Relaxed crystal structures

NaCrV4O12 (P-1), relaxed in r2SCAN+U:
{"group": "P-1", "cell": {"a": 4.964, "b": 6.988, "c": 6.786, "alpha": 88.67, "beta": 111.22, "gamma": 69.59}, "sites": [["Cr", "1a", 0, 0, 0], ["Na", "1c", 0, 0.5, 0], ["V", "2i", 0.6093, 0.0915, 0.3402], ["V", "2i", 0.6354, 0.5989, 0.3651], ["O", "2i", 0.9171, 0.0192, 0.2669], ["O", "2i", 0.9436, 0.5245, 0.3044], ["O", "2i", 0.3506, 0.155, 0.5373], ["O", "2i", 0.4142, 0.6493, 0.5888], ["O", "2i", 0.2994, 0.1362, 0.1125], ["O", "2i", 0.3257, 0.7205, 0.1317]]}

NaCrV4O12 (C2/c), relaxed in r2SCAN+U:
{"group": "C2/c", "cell": {"a": 13.549, "b": 7.027, "c": 9.273, "beta": 114.18}, "sites": [["Cr", "4e", 0, 0.1201, 0.25], ["Na", "4e", 0, 0.6265, 0.25], ["V", "8f", 0.179, 0.1234, 0.0704], ["V", "8f", 0.176, 0.6326, 0.0563], ["O", "8f", 0.1335, 0.1179, 0.2145], ["O", "8f", 0.1619, 0.6358, 0.2259], ["O", "8f", 0.2985, 0.1272, 0.957], ["O", "8f", 0.2689, 0.6234, 0.9326], ["O", "8f", 0.0538, 0.3277, 0.4101], ["O", "8f", 0.0659, 0.9182, 0.4064]]}

LiCrV4O12 (C2/c), relaxed in r2SCAN+U:
{"group": "C2/c", "cell": {"a": 13.012, "b": 7.03, "c": 9.212, "beta": 113.03}, "sites": [["Cr", "4e", 0, 0.1236, 0.25], ["Li", "4e", 0, 0.677, 0.25], ["V", "8f", 0.1795, 0.1195, 0.0648], ["V", "8f", 0.1717, 0.6323, 0.0612], ["O", "8f", 0.1414, 0.118, 0.2214], ["O", "8f", 0.1434, 0.6339, 0.2213], ["O", "8f", 0.2947, 0.1256, 0.9544], ["O", "8f", 0.2702, 0.6249, 0.9288], ["O", "8f", 0.051, 0.3267, 0.4093], ["O", "8f", 0.0604, 0.913, 0.4058]]}

CrV3MoO12 (C2), relaxed in r2SCAN+U:
{"group": "C2", "cell": {"a": 13.185, "b": 7.149, "c": 9.235, "beta": 113.33}, "sites": [["Cr", "2a", 0, 0.1206, 0], ["Cr", "2b", 0, 0.8861, 0.5], ["V", "4c", 0.1803, 0.1201, 0.8129], ["Mo", "4c", 0.1739, 0.6308, 0.8128], ["V", "4c", 0.1791, 0.878, 0.3196], ["V", "4c", 0.1707, 0.3699, 0.3095], ["O", "4c", 0.1441, 0.116, 0.9736], ["O", "4c", 0.151, 0.6385, 0.9831], ["O", "4c", 0.2926, 0.1284, 0.7035], ["O", "4c", 0.2696, 0.626, 0.68], ["O", "4c", 0.0501, 0.3167, 0.1637], ["O", "4c", 0.0651, 0.9236, 0.1623], ["O", "4c", 0.1384, 0.8832, 0.472], ["O", "4c", 0.1537, 0.3694, 0.4751], ["O", "4c", 0.2982, 0.8747, 0.2047], ["O", "4c", 0.2666, 0.3772, 0.1767], ["O", "4c", 0.0481, 0.6867, 0.6607], ["O", "4c", 0.0637, 0.0776, 0.662]]}

CrVTeO6 (P42nm), relaxed in r2SCAN+U:
{"group": "P4_2nm", "cell": {"a": 4.575, "c": 9.09}, "sites": [["V", "2a", 0, 0, 0.01], ["Cr", "2a", 0, 0, 0.3393], ["Te", "2a", 0, 0, 0.6754], ["O", "4c", 0.307, 0.307, 0.011], ["O", "4c", 0.306, 0.306, 0.3366], ["O", "4c", 0.2982, 0.2982, 0.6761]]}
